Relaxed crystal structures

Ba3Nb2W2O13 (I4/mmm), no spin, relaxed in r2SCAN:
{"group": "I4/mmm", "cell": {"a": 3.984, "c": 34.157}, "sites": [["Ba", "2b", 0.5, 0.5, 0], ["Ba", "4e", 0.5, 0.5, 0.1263], ["Nb", "4e", 0, 0, 0.062], ["W", "4e", 0, 0, 0.191], ["O", "2a", 0, 0, 0], ["O", "4e", 0, 0, 0.1194], ["O", "4e", 0, 0, 0.24], ["O", "8g", 0, 0.5, 0.0602], ["O", "8g", 0, 0.5, 0.1808]]}

Ba3Nb2Tc2O12 (Amm2), relaxed in r2SCAN:
{"group": "Amm2", "cell": {"a": 16.146, "b": 5.674, "c": 5.681}, "sites": [["Ba", "2a", 0, 0, 0], ["Ba", "4c", 0.25, 0, 0.0042], ["Tc", "4c", 0.1258, 0, 0.4999], ["Nb", "4c", 0.3827, 0, 0.5221], ["O", "2a", 0, 0, 0.5005], ["O", "4c", 0.2519, 0, 0.4979], ["O", "2b", 0.5, 0, 0.4943], ["O", "8f", 0.1256, 0.2501, 0.2501], ["O", "8f", 0.3718, 0.2516, 0.2432]]}
